Relaxed structures from a DFT study of a single Cu adatom on W(110) under 1.5% of biaxial compression

They can include metastable forms and reference structures, such as a clean host or a free molecule. Learned potentials proposed many of the starting structures, and made any amorphous part.

A clean slab (W64), relaxed in r2SCAN+rVV10 with the first 32 atoms held:
64
Lattice="10.7878 0 0 -3.5959 10.1709 0 0 0 22.2" pbc="T T F"
W 0 0 2
W 2.697 0 2
W 5.394 0 2
W 8.091 0 2
W -0.899 2.543 2
W 1.798 2.543 2
W 4.495 2.543 2
W 7.192 2.543 2
W -1.798 5.085 2
W 0.899 5.085 2
W 3.596 5.085 2
W 6.293 5.085 2
W -2.697 7.628 2
W 0 7.628 2
W 2.697 7.628 2
W 5.394 7.628 2
W 0.899 1.271 4.236
W 3.596 1.271 4.236
W 6.293 1.271 4.236
W 8.99 1.271 4.236
W 0 3.814 4.236
W 2.697 3.814 4.236
W 5.394 3.814 4.236
W 8.091 3.814 4.236
W -0.899 6.357 4.236
W 1.798 6.357 4.236
W 4.495 6.357 4.236
W 7.192 6.357 4.236
W -1.798 8.899 4.236
W 0.899 8.899 4.236
W 3.596 8.899 4.236
W 6.293 8.899 4.236
W 0 0 6.504
W 2.697 0 6.504
W 5.394 0 6.504
W 8.091 0 6.504
W -0.899 2.543 6.504
W 1.798 2.543 6.504
W 4.495 2.543 6.504
W 7.192 2.543 6.504
W -1.798 5.085 6.504
W 0.899 5.085 6.504
W 3.596 5.085 6.504
W 6.293 5.085 6.504
W -2.697 7.628 6.504
W 0 7.628 6.504
W 2.697 7.628 6.504
W 5.394 7.628 6.504
W 0.899 1.271 8.699
W 3.596 1.271 8.699
W 6.293 1.271 8.699
W 8.99 1.271 8.699
W 0 3.814 8.699
W 2.697 3.814 8.699
W 5.394 3.814 8.699
W 8.091 3.814 8.699
W -0.899 6.357 8.699
W 1.798 6.357 8.699
W 4.495 6.357 8.699
W 7.192 6.357 8.699
W -1.798 8.899 8.699
W 0.899 8.899 8.699
W 3.596 8.899 8.699
W 6.293 8.899 8.699

A clean slab (W64), relaxed in PBEsol with the first 32 atoms held:
64
Lattice="10.7636 0 0 -3.5878 10.148 0 0 0 22.1501" pbc="T T F"
W 0 0 1.995
W 2.691 0 1.995
W 5.382 0 1.995
W 8.073 0 1.995
W -0.897 2.537 1.995
W 1.794 2.537 1.995
W 4.485 2.537 1.995
W 7.176 2.537 1.995
W -1.794 5.074 1.995
W 0.897 5.074 1.995
W 3.588 5.074 1.995
W 6.279 5.074 1.995
W -2.691 7.611 1.995
W 0 7.611 1.995
W 2.691 7.611 1.995
W 5.382 7.611 1.995
W 0.897 1.269 4.226
W 3.588 1.269 4.226
W 6.279 1.269 4.226
W 8.97 1.269 4.226
W 0 3.805 4.226
W 2.691 3.805 4.226
W 5.382 3.805 4.226
W 8.073 3.805 4.226
W -0.897 6.343 4.226
W 1.794 6.343 4.226
W 4.485 6.343 4.226
W 7.176 6.343 4.226
W -1.794 8.88 4.226
W 0.897 8.88 4.226
W 3.588 8.88 4.226
W 6.279 8.88 4.226
W 0 0 6.486
W 2.691 0 6.486
W 5.382 0 6.486
W 8.073 0 6.486
W -0.897 2.537 6.486
W 1.794 2.537 6.486
W 4.485 2.537 6.486
W 7.176 2.537 6.486
W -1.794 5.074 6.486
W 0.897 5.074 6.486
W 3.588 5.074 6.486
W 6.279 5.074 6.486
W -2.691 7.611 6.486
W 0 7.611 6.486
W 2.691 7.611 6.486
W 5.382 7.611 6.486
W 0.897 1.269 8.674
W 3.588 1.269 8.674
W 6.279 1.269 8.674
W 8.97 1.269 8.674
W 0 3.805 8.674
W 2.691 3.805 8.674
W 5.382 3.805 8.674
W 8.073 3.805 8.674
W -0.897 6.343 8.674
W 1.794 6.343 8.674
W 4.485 6.343 8.674
W 7.176 6.343 8.674
W -1.794 8.88 8.674
W 0.897 8.88 8.674
W 3.588 8.88 8.674
W 6.279 8.88 8.674

A clean slab (W64), relaxed in RPBE with the first 32 atoms held:
64
Lattice="10.9104 0 0 -3.6368 10.2864 0 0 0 22.4522" pbc="T T F"
W 0 0 2.023
W 2.728 0 2.023
W 5.455 0 2.023
W 8.183 0 2.023
W -0.909 2.572 2.023
W 1.818 2.572 2.023
W 4.546 2.572 2.023
W 7.274 2.572 2.023
W -1.818 5.143 2.023
W 0.909 5.143 2.023
W 3.637 5.143 2.023
W 6.364 5.143 2.023
W -2.728 7.715 2.023
W 0 7.715 2.023
W 2.728 7.715 2.023
W 5.455 7.715 2.023
W 0.909 1.286 4.284
W 3.637 1.286 4.284
W 6.364 1.286 4.284
W 9.092 1.286 4.284
W 0 3.857 4.284
W 2.728 3.857 4.284
W 5.455 3.857 4.284
W 8.183 3.857 4.284
W -0.909 6.429 4.284
W 1.818 6.429 4.284
W 4.546 6.429 4.284
W 7.274 6.429 4.284
W -1.818 9.001 4.284
W 0.909 9.001 4.284
W 3.637 9.001 4.284
W 6.364 9.001 4.284
W 0 0 6.577
W 2.728 0 6.577
W 5.455 0 6.577
W 8.183 0 6.577
W -0.909 2.572 6.577
W 1.818 2.572 6.577
W 4.546 2.572 6.577
W 7.274 2.572 6.577
W -1.818 5.143 6.577
W 0.909 5.143 6.577
W 3.637 5.143 6.577
W 6.364 5.143 6.577
W -2.728 7.715 6.577
W 0 7.715 6.577
W 2.728 7.715 6.577
W 5.455 7.715 6.577
W 0.909 1.286 8.791
W 3.637 1.286 8.791
W 6.364 1.286 8.791
W 9.092 1.286 8.791
W 0 3.857 8.791
W 2.728 3.857 8.791
W 5.455 3.857 8.791
W 8.183 3.857 8.791
W -0.909 6.429 8.791
W 1.818 6.429 8.791
W 4.546 6.429 8.791
W 7.274 6.429 8.791
W -1.818 9.001 8.791
W 0.909 9.001 8.791
W 3.637 9.001 8.791
W 6.364 9.001 8.791
